Relaxed structures: Fm-3m LiH(100) on Fd-3m Ge(100)

10 cells of LiH(100) on 5 of Ge(100), with [021] along [01-3]; the film is strained by +0.2% and +0.2% in the plane and +0.1% along its normal. The learned potential PET-MAD placed the film on the substrate, for up to three pairs of terminations. DFT then relaxed up to 6 Å on each side of the interface, with the rest of the substrate held and the rest of the film rigid, and the same atoms of each slab alone.

The interface (80 Ge, 100 H and 90 Li atoms), relaxed in r2SCAN+rVV10:
270
Lattice="4.0008 8.0016 0 -8.0016 4.0008 0 0 0 53.76" pbc="T T F"
H -2.807 2.016 6.618
H -1.188 2.007 6.623
H -6.807 6.016 6.618
H -5.189 6.008 6.623
H -2.807 6.016 6.618
H -1.188 6.008 6.623
H 1.194 6.016 6.618
H 2.812 6.008 6.623
H -2.807 10.017 6.618
H -1.188 10.009 6.623
Ge -3.996 2.009 7.562
Ge 0.005 2.009 7.562
Ge -3.996 6.01 7.562
Ge 0.005 6.01 7.562
Ge -3.996 10.011 7.562
Ge 0.003 0.008 8.94
Ge -3.997 4.009 8.94
Ge 0.003 4.009 8.94
Ge -3.997 8.01 8.94
Ge 0.003 8.01 8.94
Ge -5.998 4.005 10.349
Ge -1.997 4.005 10.349
Ge 2.004 4.005 10.349
Ge -1.997 8.006 10.349
Ge 2.004 8.006 10.349
Ge -1.999 2.005 11.77
Ge -6 6.005 11.77
Ge -1.999 6.005 11.77
Ge 2.001 6.005 11.77
Ge -2 10.006 11.77
Ge -4.001 2 13.186
Ge 0 2 13.186
Ge -4.001 6.001 13.186
Ge 0 6.001 13.186
Ge -4.001 10.002 13.186
Ge 0 0 14.601
Ge -4.001 4.001 14.601
Ge 0 4.001 14.601
Ge -4.001 8.002 14.601
Ge 0 8.002 14.601
Ge -6.001 4.001 16.015
Ge -2 4.001 16.015
Ge 2 4.001 16.015
Ge -2 8.002 16.015
Ge 2 8.002 16.015
Ge -2 2 17.43
Ge -6.001 6.001 17.43
Ge -2 6.001 17.43
Ge 2 6.001 17.43
Ge -2 10.002 17.43
Ge -4.001 2 18.844
Ge 0 2 18.844
Ge -4.001 6.001 18.844
Ge 0 6.001 18.844
Ge -4.001 10.002 18.844
Ge 0 0 20.259
Ge -4.001 4.001 20.259
Ge 0 4.001 20.259
Ge -4.001 8.002 20.259
Ge 0 8.002 20.259
Ge -6.001 4.001 21.673
Ge -2 4.001 21.673
Ge 2 4.001 21.673
Ge -2 8.002 21.673
Ge 2 8.002 21.673
Ge -2 2 23.088
Ge -6.001 6.001 23.088
Ge -2 6.001 23.088
Ge 2 6.001 23.088
Ge -2 10.002 23.088
Ge 0.009 1.921 24.486
Ge -3.989 2.076 24.488
Ge -0.01 5.921 24.48
Ge -4.008 6.07 24.485
Ge -4.001 9.997 24.541
Ge 0.008 7.995 25.775
Ge -0.023 3.893 25.894
Ge -3.963 4.108 25.909
Ge -4.015 8.019 25.998
Ge -3.973 11.971 25.999
Ge -1.934 7.881 27.324
Ge 1.948 8.108 27.326
Ge -1.985 3.997 27.357
Ge -5.95 4.118 27.411
Ge -6.044 7.872 27.398
Ge 1.061 6 28.186
Ge -1.029 9.982 28.151
Ge -2.591 2.032 28.78
Ge -1.393 5.965 28.802
Ge -6.008 6.005 29.061
H 0.404 1.885 29.153
Li 0.065 1.001 31.116
Li -4.384 7.451 31.137
H -6.539 3.506 31.215
H 2.194 4.985 31.154
Li -2.594 1.474 31.335
Li 0.534 4.003 31.344
Li -2.126 4.269 31.327
Li -4.819 4.549 31.253
Li -1.704 6.986 31.304
H 2.625 7.823 31.308
H -2.936 8.66 31.253
Li -4.149 10.25 31.262
H -0.84 2.702 31.398
H -3.75 3.063 31.437
H -3.354 5.825 31.408
Li 1.006 6.69 31.365
H -0.156 8.245 31.368
Li -1.321 9.819 31.367
H -0.522 5.448 31.549
Li -6.55 3.488 33.246
H -4.584 7.428 33.23
H -4.151 10.239 33.244
H 0.289 1.064 33.265
H -2.532 1.448 33.33
Li -0.916 2.643 33.291
Li -3.723 3.051 33.324
H 0.71 3.815 33.304
H -4.986 4.688 33.271
Li 2.258 5.019 33.274
Li -3.357 5.851 33.287
H 1.08 6.65 33.327
H -1.757 7.061 33.345
Li 2.654 7.845 33.282
Li -0.151 8.248 33.32
Li -2.946 8.646 33.275
H -1.364 9.855 33.303
H -2.144 4.243 33.366
Li -0.567 5.465 33.366
Li -6.147 6.245 33.459
Li 0.243 1.034 35.309
Li -2.539 1.447 35.295
H -0.929 2.643 35.313
H -3.753 3.051 35.309
H -6.548 3.452 35.285
Li 0.652 3.856 35.319
Li -2.145 4.245 35.3
Li -4.937 4.637 35.313
H 2.266 5.041 35.288
H -0.536 5.447 35.322
H -3.358 5.854 35.309
H -6.14 6.248 35.317
Li 1.066 6.651 35.299
Li -1.751 7.055 35.301
Li -4.53 7.457 35.314
H 2.668 7.844 35.296
H -0.144 8.252 35.309
H -2.955 8.653 35.29
Li -1.35 9.855 35.291
Li -4.141 10.249 35.284
H 0.258 1.047 37.3
H -2.543 1.447 37.3
Li -0.942 2.647 37.3
Li -3.743 3.048 37.3
Li -6.543 3.448 37.3
H 0.658 3.848 37.3
H -2.143 4.248 37.3
H -4.943 4.648 37.3
Li 2.258 5.048 37.3
Li -0.542 5.448 37.3
Li -3.343 5.848 37.3
Li -6.143 6.248 37.3
H 1.058 6.648 37.3
H -1.742 7.048 37.3
H -4.543 7.448 37.3
Li 2.658 7.848 37.3
Li -0.142 8.248 37.3
Li -2.943 8.649 37.3
H -1.342 9.849 37.3
H -4.143 10.249 37.3
Li 0.258 1.047 39.297
Li -2.543 1.447 39.297
H -0.942 2.647 39.297
H -3.743 3.048 39.297
H -6.543 3.448 39.297
Li 0.658 3.848 39.297
Li -2.143 4.248 39.297
Li -4.943 4.648 39.297
H 2.258 5.048 39.297
H -0.542 5.448 39.297
H -3.343 5.848 39.297
H -6.143 6.248 39.297
Li 1.058 6.648 39.297
Li -1.742 7.048 39.297
Li -4.543 7.448 39.297
H 2.658 7.848 39.297
H -0.142 8.248 39.297
H -2.943 8.649 39.297
Li -1.342 9.849 39.297
Li -4.143 10.249 39.297
H 0.258 1.047 41.294
H -2.543 1.447 41.294
Li -0.942 2.647 41.294
Li -3.743 3.048 41.294
Li -6.543 3.448 41.294
H 0.658 3.848 41.294
H -2.143 4.248 41.294
H -4.943 4.648 41.294
Li 2.258 5.048 41.294
Li -0.542 5.448 41.294
Li -3.343 5.848 41.294
Li -6.143 6.248 41.294
H 1.058 6.648 41.294
H -1.742 7.048 41.294
H -4.543 7.448 41.294
Li 2.658 7.848 41.294
Li -0.142 8.248 41.294
Li -2.943 8.649 41.294
H -1.342 9.849 41.294
H -4.143 10.249 41.294
Li 0.258 1.047 43.291
Li -2.543 1.447 43.291
H -0.942 2.647 43.291
H -3.743 3.048 43.291
H -6.543 3.448 43.291
Li 0.658 3.848 43.291
Li -2.143 4.248 43.291
Li -4.943 4.648 43.291
H 2.258 5.048 43.291
H -0.542 5.448 43.291
H -3.343 5.848 43.291
H -6.143 6.248 43.291
Li 1.058 6.648 43.291
Li -1.742 7.048 43.291
Li -4.543 7.448 43.291
H 2.658 7.848 43.291
H -0.142 8.248 43.291
H -2.943 8.649 43.291
Li -1.342 9.849 43.291
Li -4.143 10.249 43.291
H 0.259 1.048 45.267
H -2.542 1.448 45.267
Li -0.944 2.648 45.271
Li -3.744 3.048 45.271
Li -6.545 3.448 45.271
H 0.659 3.849 45.267
H -2.142 4.249 45.267
H -4.942 4.649 45.267
Li 2.257 5.049 45.271
Li -0.544 5.449 45.271
Li -3.344 5.849 45.271
Li -6.145 6.249 45.271
H 1.059 6.65 45.267
H -1.742 7.05 45.267
H -4.542 7.45 45.267
Li 2.657 7.849 45.271
Li -0.144 8.249 45.271
Li -2.944 8.649 45.271
H -1.341 9.85 45.267
H -4.142 10.25 45.267
Li 0.257 1.046 47.19
Li -2.544 1.446 47.19
Li 0.657 3.847 47.19
Li -2.144 4.247 47.19
Li -4.944 4.647 47.19
Li 1.057 6.647 47.19
Li -1.744 7.047 47.19
Li -4.544 7.447 47.19
Li -1.343 9.848 47.19
Li -4.144 10.248 47.19
H -0.942 2.65 47.252
H -3.742 3.05 47.252
H -6.543 3.45 47.252
H 2.259 5.05 47.252
H -0.542 5.45 47.252
H -3.342 5.85 47.252
H -6.143 6.25 47.252
H 2.659 7.851 47.252
H -0.142 8.251 47.252
H -2.942 8.651 47.252

The strained slab of Fm-3m LiH(100) alone (90 H and 90 Li atoms), relaxed in r2SCAN+rVV10:
180
Lattice="4.0008 8.0016 0 -8.0016 4.0008 0 0 0 30.24" pbc="T T F"
Li 0.267 1.044 7.201
Li -2.533 1.444 7.202
H -0.933 2.644 7.151
H -3.734 3.044 7.151
H -6.534 3.444 7.152
Li 0.668 3.844 7.202
Li -2.133 4.244 7.202
Li -4.933 4.644 7.202
H 2.268 5.044 7.152
H -0.533 5.445 7.152
H -3.333 5.845 7.152
H -6.134 6.245 7.151
Li 1.068 6.645 7.202
Li -1.733 7.044 7.202
Li -4.534 7.444 7.202
H 2.667 7.845 7.151
H -0.133 8.245 7.151
H -2.933 8.645 7.151
Li -1.333 9.845 7.201
Li -4.133 10.245 7.202
H 0.268 1.043 9.148
H -2.533 1.443 9.148
Li -0.934 2.644 9.142
Li -3.734 3.044 9.142
Li -6.535 3.445 9.141
H 0.668 3.844 9.148
H -2.133 4.244 9.148
H -4.933 4.644 9.148
Li 2.268 5.045 9.142
Li -0.532 5.444 9.142
Li -3.334 5.845 9.142
Li -6.134 6.245 9.142
H 1.068 6.644 9.147
H -1.733 7.045 9.147
H -4.533 7.444 9.148
Li 2.668 7.845 9.142
Li -0.133 8.245 9.142
Li -2.932 8.644 9.142
H -1.332 9.845 9.148
H -4.133 10.245 9.148
Li 0.268 1.042 11.13
Li -2.533 1.443 11.129
H -0.932 2.643 11.131
H -3.732 3.044 11.131
H -6.533 3.443 11.131
Li 0.669 3.841 11.13
Li -2.133 4.244 11.129
Li -4.934 4.643 11.13
H 2.269 5.044 11.131
H -0.532 5.444 11.131
H -3.332 5.844 11.131
H -6.133 6.245 11.131
Li 1.068 6.643 11.13
Li -1.733 7.044 11.129
Li -4.533 7.445 11.13
H 2.669 7.844 11.131
H -0.132 8.245 11.131
H -2.932 8.645 11.131
Li -1.332 9.845 11.13
Li -4.133 10.244 11.13
H 0.269 1.043 13.111
H -2.532 1.443 13.111
Li -0.932 2.643 13.111
Li -3.732 3.043 13.111
Li -6.533 3.443 13.111
H 0.669 3.843 13.111
H -2.132 4.243 13.111
H -4.932 4.643 13.111
Li 2.269 5.043 13.111
Li -0.531 5.443 13.111
Li -3.332 5.844 13.111
Li -6.133 6.244 13.111
H 1.069 6.644 13.111
H -1.732 7.044 13.111
H -4.532 7.444 13.111
Li 2.669 7.844 13.111
Li -0.131 8.244 13.111
Li -2.932 8.644 13.111
H -1.331 9.844 13.111
H -4.132 10.244 13.111
Li 0.269 1.043 15.107
Li -2.532 1.443 15.107
H -0.932 2.643 15.107
H -3.732 3.043 15.107
H -6.533 3.443 15.107
Li 0.669 3.843 15.107
Li -2.132 4.243 15.107
Li -4.932 4.643 15.107
H 2.269 5.043 15.107
H -0.531 5.443 15.107
H -3.332 5.844 15.107
H -6.133 6.244 15.107
Li 1.069 6.644 15.107
Li -1.732 7.044 15.107
Li -4.532 7.444 15.107
H 2.669 7.844 15.107
H -0.131 8.244 15.107
H -2.932 8.644 15.107
Li -1.331 9.844 15.107
Li -4.132 10.244 15.107
H 0.269 1.043 17.104
H -2.532 1.443 17.104
Li -0.932 2.643 17.104
Li -3.732 3.043 17.104
Li -6.533 3.443 17.104
H 0.669 3.843 17.104
H -2.132 4.243 17.104
H -4.932 4.643 17.104
Li 2.269 5.043 17.104
Li -0.531 5.443 17.104
Li -3.332 5.844 17.104
Li -6.133 6.244 17.104
H 1.069 6.644 17.104
H -1.732 7.044 17.104
H -4.532 7.444 17.104
Li 2.669 7.844 17.104
Li -0.131 8.244 17.104
Li -2.932 8.644 17.104
H -1.331 9.844 17.104
H -4.132 10.244 17.104
Li 0.269 1.043 19.101
Li -2.532 1.443 19.101
H -0.932 2.643 19.101
H -3.732 3.043 19.101
H -6.533 3.443 19.101
Li 0.669 3.843 19.101
Li -2.132 4.243 19.101
Li -4.932 4.643 19.101
H 2.269 5.043 19.101
H -0.531 5.443 19.101
H -3.332 5.844 19.101
H -6.133 6.244 19.101
Li 1.069 6.644 19.101
Li -1.732 7.044 19.101
Li -4.532 7.444 19.101
H 2.669 7.844 19.101
H -0.131 8.244 19.101
H -2.932 8.644 19.101
Li -1.331 9.844 19.101
Li -4.132 10.244 19.101
H 0.27 1.044 21.078
H -2.531 1.444 21.078
Li -0.933 2.644 21.081
Li -3.734 3.044 21.081
Li -6.534 3.444 21.081
H 0.67 3.844 21.078
H -2.131 4.245 21.078
H -4.931 4.645 21.078
Li 2.268 5.044 21.081
Li -0.533 5.444 21.081
Li -3.334 5.844 21.081
Li -6.134 6.245 21.081
H 1.07 6.645 21.078
H -1.731 7.045 21.078
H -4.531 7.445 21.078
Li 2.668 7.845 21.081
Li -0.133 8.245 21.081
Li -2.933 8.645 21.081
H -1.331 9.846 21.078
H -4.131 10.246 21.078
Li 0.268 1.042 23
Li -2.533 1.442 23
Li 0.668 3.842 23
Li -2.133 4.242 23
Li -4.933 4.642 23
Li 1.068 6.643 23
Li -1.733 7.043 23
Li -4.533 7.443 23
Li -1.333 9.843 23
Li -4.133 10.243 23
H -0.931 2.645 23.063
H -3.731 3.045 23.063
H -6.532 3.445 23.063
H 2.27 5.046 23.063
H -0.531 5.446 23.063
H -3.331 5.846 23.063
H -6.132 6.246 23.063
H 2.67 7.846 23.063
H -0.131 8.246 23.063
H -2.931 8.646 23.063
